Relaxed structures from a DFT study of the etch step (*O)SiF3 + H2O(g) → *OH + SiF3(OH)(g) (H2O breaking the last Si-O back bond; once the site has reacted with 1 HF) on amorphous SiO2 with 4.1 OH per nm²

They can include metastable forms and reference structures, such as a clean host or a free molecule. Learned potentials proposed many of the starting structures, and made any amorphous part.

A slab (H12O58Si28), relaxed in r2SCAN+rVV10 with the first 34 atoms held:
98
Lattice="12.0481 0 0 -0.1842 12.0409 0 0 0 25" pbc="T T F"
H 6.495 8.504 6
H 1.397 2.37 6.221
H 5.891 4.253 6.189
H 11.44 11.547 6.236
O 0.269 11.59 6.618
O 0.771 2.226 6.933
O 8.161 3.645 7.092
H 10.634 4.226 7.212
Si 6.606 3.958 7.436
Si 6.571 8.685 7.449
Si 0.771 0.764 7.654
O 7.192 10.182 7.744
H 2.94 4.14 7.884
Si 9.444 3.98 8.027
O 5.941 2.668 8.148
O 7.549 7.546 8.092
O 5.076 8.57 8.086
O 2.237 0.405 8.21
O 6.488 5.182 8.481
O 9.145 0.083 8.704
O 11.695 0.874 8.784
O 9.067 5.368 8.81
O 3.884 10.753 8.875
O 9.703 2.679 8.951
Si 7.654 6.183 8.968
Si 7.948 10.878 9
Si 3.326 0.06 9.346
Si 10.2 1.178 9.301
Si 4.285 9.267 9.312
O 8.806 9.659 9.647
O 2.968 8.441 9.835
O 6.863 11.426 10.101
O 5.329 9.28 10.562
O 2.308 11.819 10.685
Si 3.018 4.303 9.332
O 3.027 5.897 9.474
O 4.472 1.162 9.658
Si 5.36 2.513 9.661
O 4.386 3.746 9.99
O 1.809 3.604 10.155
O 7.291 6.447 10.509
Si 2.845 7.027 10.585
O 6.54 2.615 10.785
O 10.341 1.114 10.902
Si 9.176 9.469 11.223
O 1.397 6.788 11.276
O 11.725 3.299 11.529
O 10.655 10 11.518
O 4.121 7.049 11.6
Si 1.295 3.326 11.669
O 8.987 7.951 11.717
Si 7.097 11.503 11.709
O 9.042 3.218 11.774
Si 10.461 2.381 11.908
Si 4.978 8.403 11.932
O 7.995 0.867 12.031
Si 7.614 2.429 11.98
Si 7.653 7.059 11.951
Si 1.988 0.287 12.132
O 8.136 10.341 12.108
O 1.937 1.924 12.21
O 0.3 11.811 12.334
O 6.409 7.929 12.531
O 1.675 4.585 12.647
H 8.485 5.13 12.721
Si 1.146 6.133 12.75
O 5.855 11.408 12.736
Si 11.413 10.599 12.815
O 4.035 9.284 12.895
O 7.974 5.889 13.035
O 11.674 6.156 13.328
O 2.722 11.611 13.257
O 10.72 1.858 13.398
O 0.246 9.364 13.365
O 7.134 2.808 13.477
O 1.933 7.187 13.715
O 10.351 11.259 13.87
Si 3.373 10.302 13.975
H 8.996 6.721 14.345
Si 1.155 8.473 14.379
H 7.915 10.281 14.387
Si 5.942 11.38 14.398
Si 10.322 0.722 14.482
Si 7.425 1.937 14.846
Si 11.16 6.611 14.833
O 9.681 7.244 14.793
O 8.788 1.059 14.86
O 2.301 9.49 14.89
O 7.116 10.405 14.907
O 4.539 10.816 14.949
O 6.236 0.852 14.952
O 0.109 7.787 15.411
O 11.267 5.257 15.728
O 11.299 0.792 15.764
O 7.489 2.96 16.091
H 6.913 3.727 16.07
H 11.337 1.611 16.261
H 10.9 5.296 16.613

A slab (H12O58Si28), relaxed in r2SCAN+rVV10 with the first 34 atoms held:
98
Lattice="12.0481 0 0 -0.1842 12.0409 0 0 0 25" pbc="T T F"
H 6.495 8.504 6
H 1.397 2.37 6.221
H 5.891 4.253 6.189
H 11.44 11.547 6.235
O 0.269 11.591 6.618
O 0.771 2.226 6.933
O 8.161 3.645 7.092
H 10.633 4.226 7.212
Si 6.606 3.958 7.436
Si 6.571 8.685 7.449
Si 0.771 0.764 7.654
O 7.192 10.182 7.744
H 2.94 4.14 7.884
Si 9.444 3.98 8.027
O 5.941 2.668 8.148
O 7.549 7.546 8.092
O 5.076 8.57 8.086
O 2.237 0.405 8.21
O 6.488 5.182 8.481
O 9.145 0.083 8.704
O 11.695 0.874 8.784
O 9.067 5.368 8.81
O 3.884 10.753 8.875
O 9.703 2.679 8.951
Si 7.654 6.183 8.968
Si 7.948 10.878 9.001
Si 3.326 0.06 9.347
Si 10.2 1.178 9.301
Si 4.285 9.267 9.312
O 8.806 9.659 9.647
O 2.968 8.441 9.835
O 6.863 11.426 10.101
O 5.329 9.28 10.562
O 2.308 11.819 10.685
Si 3.019 4.297 9.331
O 3.009 5.891 9.475
O 4.47 1.165 9.661
Si 5.365 2.515 9.664
O 4.388 3.748 9.989
O 1.814 3.588 10.155
O 7.284 6.479 10.503
Si 2.848 7.026 10.581
O 6.543 2.621 10.785
O 10.36 1.09 10.9
Si 9.174 9.466 11.224
O 1.397 6.794 11.285
O 11.739 3.278 11.546
O 10.657 9.997 11.514
O 4.12 7.043 11.597
Si 1.304 3.308 11.668
Si 7.098 11.513 11.706
O 9.062 3.183 11.755
O 8.992 7.959 11.751
Si 10.464 2.36 11.909
Si 4.983 8.398 11.924
O 7.981 0.875 12.037
Si 7.625 2.452 11.979
Si 7.66 7.043 11.965
Si 2.002 0.28 12.137
O 8.144 10.355 12.11
O 1.952 1.914 12.221
O 0.322 11.788 12.355
O 6.411 7.949 12.522
O 1.698 4.573 12.644
Si 1.167 6.116 12.744
O 5.852 11.393 12.731
Si 11.412 10.588 12.812
O 4.021 9.269 12.885
O 7.951 5.834 12.975
O 2.745 11.613 13.262
O 10.733 1.829 13.401
O 11.706 6.113 13.372
O 0.219 9.334 13.376
O 7.121 2.799 13.477
H 8.601 6.011 13.673
O 1.94 7.17 13.727
O 10.357 11.24 13.878
Si 3.386 10.294 13.967
H 7.874 10.253 14.243
Si 1.162 8.469 14.37
Si 5.951 11.364 14.388
Si 10.311 0.705 14.484
Si 7.413 1.928 14.835
O 8.779 1.051 14.858
Si 11.322 6.467 14.926
O 9.722 6.764 14.892
O 2.299 9.49 14.882
O 7.156 10.402 14.867
O 6.236 0.828 14.961
O 4.557 10.779 14.951
O 0.139 7.768 15.434
H 9.302 7.061 15.703
O 11.261 0.772 15.79
O 11.578 5.223 15.934
H 6.998 3.787 15.96
O 7.449 2.951 16.086
H 0.392 5.155 16.348
H 11.175 1.541 16.358
